Relaxed point defects in ZnGeN2 (Pna21)

Each is one defect in a periodic cell, named by the atoms that it adds and removes. Nearby atoms may have rearranged, and its site needn't be the most stable one. Unless it was free, the lattice is the bulk crystal's, which may come from another functional.

One Zn vacancy (Ge32N64Zn31, net moment 2 μB), relaxed in r2SCAN:
127
Lattice="0 6.4249 -10.3753 0 0 -20.7506 -10.8932 -12.8498 10.3753" pbc="T T T"
Zn -0.452 5.628 -28.559
N -0.534 5.521 -26.5
Zn -2.266 2.411 -25.94
N -2.189 2.307 -23.904
Zn -0.451 5.626 -23.351
Zn -5.9 -0.801 -23.344
Ge -3.138 0.803 -23.339
Ge -0.414 2.408 -23.342
N -3.087 0.701 -21.478
N -0.442 2.624 -21.509
N -5.98 -0.9 -21.305
N -0.529 5.538 -21.308
Zn -7.744 -4.017 -20.744
Ge -5.041 -2.409 -20.742
Ge -2.318 -0.811 -20.741
Zn -2.249 2.383 -20.737
N -5.09 -2.505 -18.882
N -2.366 -0.711 -18.885
N -7.637 -4.107 -18.71
N -2.197 2.312 -18.708
Ge -8.582 -5.615 -18.159
Ge -5.865 -4.019 -18.151
Zn -3.181 -2.415 -18.156
Zn -5.902 -0.801 -18.153
Ge -0.423 2.413 -18.16
Zn -0.457 5.627 -18.151
Ge -3.14 0.804 -18.149
N -8.514 -5.715 -16.288
N -5.805 -3.92 -16.29
N -3.083 0.705 -16.289
N -0.37 2.521 -16.289
N -3.256 -2.312 -16.118
N -5.978 -0.902 -16.117
N -0.53 5.531 -16.114
Ge -10.472 -8.83 -15.566
Ge -7.747 -7.231 -15.557
Zn -4.989 -5.625 -15.563
Zn -7.711 -4.008 -15.561
Ge -5.028 -2.407 -15.556
Ge -2.304 -0.808 -15.559
Zn -2.27 2.412 -15.56
N -10.529 -8.928 -13.708
N -7.807 -7.131 -13.696
N -5.084 -2.505 -13.695
N -2.362 -0.709 -13.697
N -4.911 -5.524 -13.524
N -7.634 -4.112 -13.523
N -2.191 2.31 -13.521
Zn -8.625 -8.837 -12.973
Ge -8.586 -5.617 -12.968
Ge -5.861 -4.019 -12.964
Zn -3.176 -2.417 -12.967
Zn -5.908 -0.802 -12.961
Ge -3.143 0.803 -12.964
Ge -0.417 2.408 -12.968
Zn -0.439 5.649 -12.956
N -8.528 -5.713 -11.106
N -5.803 -3.925 -11.103
N -3.087 0.702 -11.102
N -0.359 2.488 -11.103
N -0.606 5.379 -11.005
N -8.696 -8.728 -10.932
N -3.251 -2.32 -10.927
N -5.977 -0.911 -10.924
Ge -10.458 -8.818 -10.361
Ge -7.748 -7.225 -10.37
Zn -4.99 -5.626 -10.372
Zn -7.707 -4.009 -10.375
Ge -5.027 -2.412 -10.366
Ge -2.306 -0.81 -10.369
Zn -2.272 2.409 -10.378
N -10.529 -8.925 -8.507
N -7.809 -7.13 -8.51
N -5.085 -2.509 -8.506
N -2.362 -0.708 -8.509
N -4.912 -5.526 -8.335
N -7.634 -4.113 -8.336
N -2.19 2.309 -8.338
N -10.374 -11.965 -8.196
Zn -8.623 -8.835 -7.776
Ge -8.585 -5.617 -7.776
Ge -5.861 -4.02 -7.774
Zn -3.181 -2.412 -7.777
Zn -5.903 -0.802 -7.783
Ge -3.142 0.805 -7.778
Ge -0.419 2.404 -7.776
N -8.528 -5.716 -5.917
N -5.803 -3.921 -5.914
N -3.082 0.707 -5.917
N -0.358 2.505 -5.917
N -8.702 -8.734 -5.743
N -3.254 -2.31 -5.739
N -5.975 -0.904 -5.742
Zn -10.433 -12.043 -5.208
Ge -10.474 -8.825 -5.18
Ge -7.751 -7.23 -5.183
Zn -4.99 -5.626 -5.183
Zn -7.712 -4.011 -5.189
Ge -5.027 -2.408 -5.18
Ge -2.304 -0.804 -5.18
N -10.532 -8.925 -3.32
N -7.812 -7.132 -3.328
N -5.086 -2.507 -3.32
N -2.359 -0.708 -3.321
N -10.358 -11.945 -3.158
N -7.639 -4.108 -3.16
N -4.916 -5.525 -3.146
Zn -8.624 -8.833 -2.593
Ge -8.582 -5.618 -2.578
Ge -5.87 -4.02 -2.588
Zn -3.178 -2.411 -2.591
N -8.412 -5.692 -0.758
N -5.813 -3.922 -0.725
N -8.701 -8.735 -0.555
N -3.272 -2.322 -0.553
Zn -10.425 -12.05 0.006
Ge -10.461 -8.847 0.015
Ge -7.767 -7.218 0.005
Zn -5 -5.631 -0.002
N -10.528 -8.936 1.869
N -7.808 -7.13 1.866
N -10.358 -11.949 2.039
N -4.914 -5.523 2.039
Zn -8.62 -8.832 2.594
N -8.699 -8.733 4.629
Zn -10.431 -12.044 5.191
N -10.356 -11.946 7.232
